Relaxed point defects in Sr2GeO4 (Pna21)

Each is one defect in a periodic cell, named by the atoms that it adds and removes. Nearby atoms may have rearranged, and its site needn't be the most stable one. Unless it was free, the lattice is the bulk crystal's, which may come from another functional.

As in place of one Ge atom (AsGe15O64Sr32, charge -1), loosely relaxed in r2SCAN:
112
Lattice="0 5.8771 -9.9356 0 -5.8771 -9.9356 -14.3065 0 0" pbc="T T T"
O -11.405 0.784 -18.535
O -6.672 0.109 -17.668
Sr -8.963 1.321 -17.161
O -0.112 -0.287 -17.133
O -3.553 -0.049 -16.266
Sr -12.519 1.238 -16.265
Sr -5.397 1.738 -16.194
O -10.017 -0.219 -15.54
Ge -3.837 -1.334 -15.076
Ge -10.955 -1.651 -14.99
Sr -7.855 -1.703 -14.865
O -7.769 1.727 -14.86
O -5.479 -1.888 -14.796
Sr -0.662 -1.186 -14.764
O -0.365 1.476 -14.815
O -12.522 -0.904 -14.617
O -12.12 2.678 -14.282
O -5.168 0.98 -13.763
Sr -10.12 1.369 -13.553
O -10.054 -2.195 -13.54
O -2.995 -0.981 -13.548
Ge -6.853 1.329 -13.38
Sr -2.786 1.602 -13.41
As -13.839 1.524 -13.223
O -0.501 -2.811 -12.678
O -7.589 -0.163 -12.722
O -0.317 3.023 -12.596
O -0.657 0.313 -12.515
O -7.092 -3.176 -12.312
Sr -12.489 -1.617 -12.16
Sr -5.321 -1.35 -12.233
O -7.052 2.632 -12.21
Sr -12.433 4.351 -12.186
Sr -5.29 4.479 -12.199
O -10.706 0.069 -11.39
O -3.613 -3.038 -11.299
Sr -8.913 -1.764 -11.31
O -3.486 2.865 -11.295
Sr -8.856 4.138 -11.271
Sr -1.834 -1.26 -11.2
Sr -1.714 4.688 -11.241
O -11.347 2.771 -10.704
O -11.426 -3.103 -10.559
O -4.183 0.153 -10.63
Ge -10.512 -4.567 -10.065
Ge -10.508 1.297 -10.125
Sr -6.512 -4.269 -9.956
Ge -3.37 -4.266 -10.049
O -13.732 -1.141 -9.954
Sr -13.709 1.418 -9.96
Ge -3.339 1.625 -10.039
Sr -13.636 -4.571 -9.938
O -6.501 -1.687 -9.932
Sr -6.516 1.584 -9.94
O -6.497 4.126 -9.861
O -13.668 4.634 -9.836
O -1.731 -4.828 -9.734
O -8.895 -3.954 -9.739
O -8.9 1.908 -9.746
O -1.741 1.009 -9.628
O -9.098 -0.936 -8.91
O -1.966 3.909 -8.82
O -9.096 4.913 -8.822
O -1.956 -1.979 -8.748
O -4.254 -3.804 -8.558
O -11.439 0.904 -8.644
O -4.294 2.055 -8.583
Ge -7.452 -1.356 -8.46
Sr -4.265 -1.242 -8.504
Sr -11.373 4.136 -8.543
Sr -4.254 4.612 -8.493
Sr -11.35 -1.64 -8.448
Ge -0.271 -1.584 -8.439
Ge -0.311 4.276 -8.358
Ge -7.439 4.509 -8.392
O -13.803 -3.081 -7.831
O -6.723 0.106 -7.726
O -13.87 2.776 -7.737
O -7.202 -2.705 -7.355
O -7.278 3.167 -7.259
Sr -1.808 -4.254 -7.231
O -14.301 -0.329 -7.237
Sr -9.025 1.3 -7.243
Sr -1.806 1.531 -7.164
O -10.639 -2.887 -6.451
O -3.592 -0.083 -6.344
Sr -12.559 1.201 -6.29
Sr -5.428 1.71 -6.286
O -10.797 3.004 -6.337
O -10.151 -0.317 -5.831
O -2.992 3.073 -5.709
O -2.874 -2.802 -5.602
Ge -11.065 -1.785 -5.06
Sr -7.838 -1.57 -5.062
Ge -3.737 -1.323 -5.083
Sr -0.439 -1.452 -4.907
O -0.646 1.207 -4.907
O -7.821 1.531 -4.917
O -5.39 -1.878 -4.798
O -12.433 -0.647 -4.616
O -5.177 1.005 -3.851
O -12.394 2.147 -3.84
Sr -10.193 1.046 -3.687
O -9.897 -1.933 -3.642
O -2.846 -0.865 -3.594
Sr -2.895 1.709 -3.565
Ge -6.856 1.307 -3.425
Ge -14.021 1.611 -3.444
O -7.492 -0.15 -2.635
O -14.203 0.287 -2.288
O -10.685 0.084 -1.394
O -4.22 0.133 -0.655

As in place of one Ge atom (AsGe15O64Sr32, atomic moments summing to 0.8 μB), loosely relaxed in r2SCAN:
112
Lattice="0 5.8771 -9.9356 0 -5.8771 -9.9356 -14.3065 0 0" pbc="T T T"
O -6.648 0.092 -17.697
O -0.07 -0.273 -17.193
Sr -8.916 1.24 -17.182
Sr -1.824 1.607 -17.137
O -3.595 -0.024 -16.276
Sr -12.537 1.182 -16.228
Sr -5.407 1.748 -16.222
O -9.973 -0.286 -15.562
Ge -10.931 -1.7 -15.012
Ge -3.782 -1.276 -15.038
Sr -0.623 -1.309 -14.863
O -7.769 1.688 -14.876
Sr -7.808 -1.723 -14.85
O -0.638 1.255 -14.85
O -5.394 -1.915 -14.719
O -12.508 -0.97 -14.694
O -5.182 0.966 -13.78
O -12.365 2.058 -13.816
Sr -10.065 1.268 -13.58
O -10.044 -2.207 -13.538
O -2.888 -0.841 -13.54
Sr -2.906 1.717 -13.484
Ge -6.859 1.313 -13.39
Ge -14.014 1.627 -13.375
O -0.473 -2.768 -12.655
O -7.593 -0.174 -12.722
O -0.46 3.092 -12.673
O -7.099 -3.22 -12.319
O -14.207 0.282 -12.254
O -7.116 2.638 -12.258
Sr -12.467 -1.595 -12.175
Sr -5.317 -1.351 -12.207
Sr -5.344 4.51 -12.203
Sr -12.51 4.297 -12.108
O -10.677 0.053 -11.383
O -3.551 -2.97 -11.296
Sr -8.905 -1.785 -11.29
O -3.556 2.901 -11.307
Sr -8.907 4.103 -11.252
Sr -1.738 -1.173 -11.232
Sr -1.767 4.711 -11.236
O -11.402 -3.137 -10.581
O -4.226 0.192 -10.623
O -11.367 2.738 -10.64
Ge -10.516 -4.602 -10.052
Ge -3.359 -4.223 -10.057
Ge -10.503 1.261 -10.1
Ge -3.361 1.659 -10.06
Sr -6.504 -4.26 -9.955
Sr -6.51 1.587 -9.955
Sr -13.663 -4.543 -9.918
O -6.514 -1.696 -9.936
O -13.664 -1.232 -9.862
Sr -13.657 1.32 -9.936
O -6.519 4.135 -9.902
O -13.679 4.642 -9.873
O -1.746 -4.839 -9.709
O -8.89 -4.001 -9.747
O -1.741 1.045 -9.729
O -8.895 1.886 -9.738
O -9.109 -0.975 -8.861
O -1.945 -1.973 -8.789
O -1.971 3.909 -8.812
O -9.101 4.883 -8.823
O -11.407 -5.066 -8.563
O -4.267 -3.781 -8.575
O -11.418 0.827 -8.616
O -4.267 2.087 -8.571
Sr -11.358 -1.732 -8.46
Ge -7.445 -1.361 -8.451
Sr -4.244 -1.234 -8.521
Sr -11.394 4.14 -8.519
Sr -4.257 4.656 -8.514
Ge -0.277 -1.603 -8.379
Ge -0.307 4.281 -8.395
Ge -7.434 4.498 -8.414
O -13.82 -3.08 -7.711
O -6.714 0.112 -7.745
O -13.866 2.794 -7.738
O -7.204 -2.711 -7.346
Sr -9.009 1.308 -7.253
O -7.247 3.169 -7.273
O -0.065 -0.29 -7.222
Sr -1.84 1.597 -7.216
O -10.474 -3.031 -6.286
O -3.606 -0.035 -6.347
Sr -12.601 1.225 -6.295
Sr -5.432 1.72 -6.292
O -10.778 2.943 -6.344
O -10.222 -0.314 -5.804
O -2.891 3.151 -5.658
O -2.919 -2.735 -5.639
As -11.158 -1.693 -5.18
Sr -7.863 -1.657 -5.056
Ge -3.808 -1.277 -5.097
Sr -0.623 -1.258 -4.886
O -0.659 1.291 -4.905
O -7.847 1.546 -4.95
O -5.434 -1.891 -4.794
O -12.501 -0.659 -4.457
O -5.219 0.945 -3.857
O -12.393 2.118 -3.847
O -10.149 -1.973 -3.73
O -2.898 -0.829 -3.612
Sr -10.199 1.091 -3.603
Ge -6.902 1.271 -3.455
Sr -2.937 1.733 -3.55
Ge -14.031 1.644 -3.421
O -7.615 -0.196 -2.736
O -14.271 0.308 -2.296
O -10.721 0.03 -1.36
O -4.232 0.193 -0.695

As in place of one Ge atom (AsGe31O128Sr64, charge +1), relaxed in r2SCAN:
224
Lattice="0 11.7542 9.9356 0 11.7542 -9.9356 -14.3065 0 9.9356" pbc="T T T"
O -0.113 11.505 -7.268
Sr -1.864 13.366 -7.261
O -3.603 11.736 -6.349
Ge -3.778 10.486 -5.105
Sr -0.631 10.313 -5.023
Sr -0.649 16.379 -5.003
O -0.621 7.162 -4.922
O -0.572 12.972 -4.85
O -5.203 12.695 -3.865
Sr -2.91 7.592 -3.557
O -2.846 10.936 -3.634
Sr -2.977 13.472 -3.554
O -2.864 16.803 -3.607
Ge -6.863 13.084 -3.444
O -0.422 8.979 -2.752
O -7.604 11.613 -2.752
O -0.411 14.771 -2.792
Sr -5.324 10.408 -2.261
O -7.065 14.426 -2.321
Sr -5.319 16.298 -2.258
O -3.54 8.792 -1.385
O -10.705 11.78 -1.378
O -3.533 14.669 -1.396
Sr -1.737 4.694 -1.32
Sr -8.891 9.999 -1.319
Sr -1.748 10.572 -1.324
Sr -1.76 16.485 -1.302
O -4.249 6.089 -0.696
O -4.23 11.965 -0.712
O -4.234 17.832 -0.692
Ge -3.366 7.544 -0.138
Ge -10.52 13.026 -0.134
Ge -3.355 13.424 -0.145
Ge -3.368 19.301 -0.136
Sr -6.516 7.5 0.005
O -6.526 10.077 0.037
Sr -6.513 13.374 -0.001
O -6.528 15.948 0.04
O -1.752 6.92 0.193
O -8.908 7.786 0.206
O -1.734 12.809 0.167
O -8.907 13.653 0.198
O -1.75 18.68 0.189
O -1.976 3.903 1.12
O -1.97 9.791 1.102
O -9.125 10.794 1.118
O -1.975 15.668 1.113
O -9.127 16.665 1.119
O -1.978 21.543 1.112
O -4.261 13.853 1.343
O -4.266 2.106 1.355
Sr -4.259 4.669 1.408
O -4.266 7.983 1.353
Sr -11.404 10.027 1.407
Sr -4.255 10.546 1.408
O -11.43 12.59 1.354
Sr -4.261 16.416 1.42
O -4.271 19.735 1.352
Ge -0.308 4.269 1.53
Ge -7.46 4.547 1.525
Ge -0.299 10.156 1.503
Ge -7.457 10.424 1.523
Ge -0.307 16.037 1.525
Ge -7.458 16.297 1.525
Ge -0.316 21.921 1.532
O -6.711 6.016 2.218
O -6.71 11.896 2.211
O -13.884 14.551 2.244
O -6.712 17.77 2.214
O -7.238 3.206 2.647
O -0.08 5.622 2.638
O -7.231 9.083 2.645
O -0.065 11.504 2.616
O -7.234 14.958 2.648
O -0.081 17.38 2.642
Sr -8.989 7.221 2.715
Sr -1.839 7.49 2.698
Sr -8.983 13.095 2.707
Sr -1.841 13.355 2.705
Sr -8.989 18.97 2.714
Sr -1.846 19.225 2.701
Sr -5.432 1.75 3.637
O -3.59 5.84 3.59
Sr -5.413 7.633 3.646
O -10.769 8.852 3.589
O -3.606 11.728 3.583
Sr -12.552 12.906 3.602
Sr -5.414 13.512 3.642
O -10.775 14.705 3.601
O -3.607 17.606 3.588
Sr -5.418 19.39 3.646
Sr -12.569 7.059 3.651
O -2.848 3.147 4.305
O -10.057 5.672 4.277
O -2.906 9.027 4.27
O -10.08 11.557 4.275
O -2.904 14.903 4.271
O -10.064 17.42 4.294
O -2.901 20.779 4.272
Ge -10.939 4.214 4.834
Ge -3.765 4.598 4.84
Ge -10.952 10.093 4.838
Ge -3.788 10.483 4.831
Ge -10.943 15.962 4.838
Ge -3.788 16.358 4.832
O -7.785 1.686 5.006
Sr -7.781 4.256 4.973
O -0.621 7.155 4.999
O -7.778 7.562 5.009
Sr -7.791 10.127 4.964
Sr -0.641 10.436 4.96
O -0.624 13.007 5.003
O -7.781 13.432 5.007
Sr -7.793 16.001 4.973
Sr -0.637 16.32 4.968
O -7.779 19.317 5.006
Sr -7.788 21.891 4.97
O -5.371 3.95 5.168
O -12.552 4.845 5.166
O -5.4 9.852 5.165
O -12.564 10.731 5.178
O -5.401 15.729 5.162
O -12.57 16.547 5.176
O -5.387 21.608 5.168
O -5.181 6.832 6.077
O -12.332 7.862 6.088
O -5.179 12.713 6.076
O -12.398 13.683 6.122
O -5.185 18.59 6.08
O -12.332 19.586 6.086
O -10.033 3.776 6.321
O -10.043 9.661 6.325
O -2.88 10.917 6.319
O -10.072 15.486 6.333
O -2.88 16.796 6.318
O -10.038 21.409 6.323
Sr -10.057 1.215 6.38
Sr -10.049 7.09 6.383
Sr -2.904 7.61 6.374
Sr -10.012 12.939 6.38
Sr -2.9 13.479 6.375
Sr -10.042 18.863 6.385
Ge -6.846 7.209 6.492
Ge -13.999 7.49 6.505
Ge -6.843 13.087 6.489
As -14.007 13.352 6.501
Ge -6.852 18.961 6.491
Ge -14.003 19.237 6.494
O -7.591 5.735 7.179
O -0.436 8.952 7.191
O -7.604 11.618 7.174
O -0.44 14.834 7.179
O -7.601 17.485 7.171
O -14.225 6.148 7.621
O -7.071 8.548 7.614
O -14.184 12.096 7.618
O -7.072 14.426 7.61
O -14.236 17.883 7.602
O -7.076 20.299 7.615
Sr -12.468 4.279 7.675
Sr -12.442 10.13 7.684
Sr -5.319 10.412 7.675
Sr -12.445 16.08 7.704
Sr -5.317 16.292 7.675
Sr -12.474 21.912 7.676
O -10.698 11.784 8.546
O -3.551 14.669 8.549
Sr -8.888 4.119 8.615
O -10.699 5.903 8.56
O -3.549 8.789 8.551
Sr -8.883 9.992 8.618
Sr -1.737 10.575 8.613
Sr -8.883 15.872 8.614
O -10.691 17.664 8.56
O -11.402 2.729 9.247
O -4.257 11.965 9.242
O -11.433 14.474 9.249
O -11.411 20.36 9.245
O -11.397 8.602 9.254
Ge -10.514 7.144 9.811
Ge -10.523 13.027 9.797
Ge -3.375 13.423 9.793
Ge -10.518 18.91 9.809
Sr -13.672 1.329 9.922
Sr -13.662 7.183 9.946
Sr -6.514 7.497 9.937
O -13.689 10.516 9.945
Sr -6.519 13.376 9.937
Sr -13.673 18.964 9.945
O -13.681 4.604 9.982
O -6.531 10.07 9.974
Sr -13.644 13.079 10.027
O -6.532 15.949 9.975
O -13.695 16.378 9.965
O -13.683 22.264 9.99
O -8.903 7.775 10.139
O -1.758 12.801 10.121
O -8.914 13.664 10.123
O -9.125 10.795 11.044
O -9.127 16.673 11.047
O -11.422 6.704 11.297
Sr -4.261 10.541 11.344
O -11.415 12.586 11.294
O -11.433 18.472 11.291
Sr -11.406 4.149 11.352
Sr -11.402 10.028 11.35
Sr -11.403 15.914 11.355
Ge -7.46 10.42 11.459
O -13.859 8.686 12.132
O -6.716 11.895 12.146
O -13.868 14.567 12.158
O -13.881 20.456 12.181
O -7.235 9.084 12.585
Sr -8.996 13.096 12.642
O -10.76 8.842 13.525
O -10.763 14.723 13.521
Sr -12.568 7.065 13.58
Sr -12.566 12.937 13.593
O -10.062 11.549 14.21
Ge -10.94 10.091 14.769
O -12.558 10.707 15.096
O -12.335 13.729 16.019
Ge -14.004 13.36 16.425
O -14.227 12.021 17.549
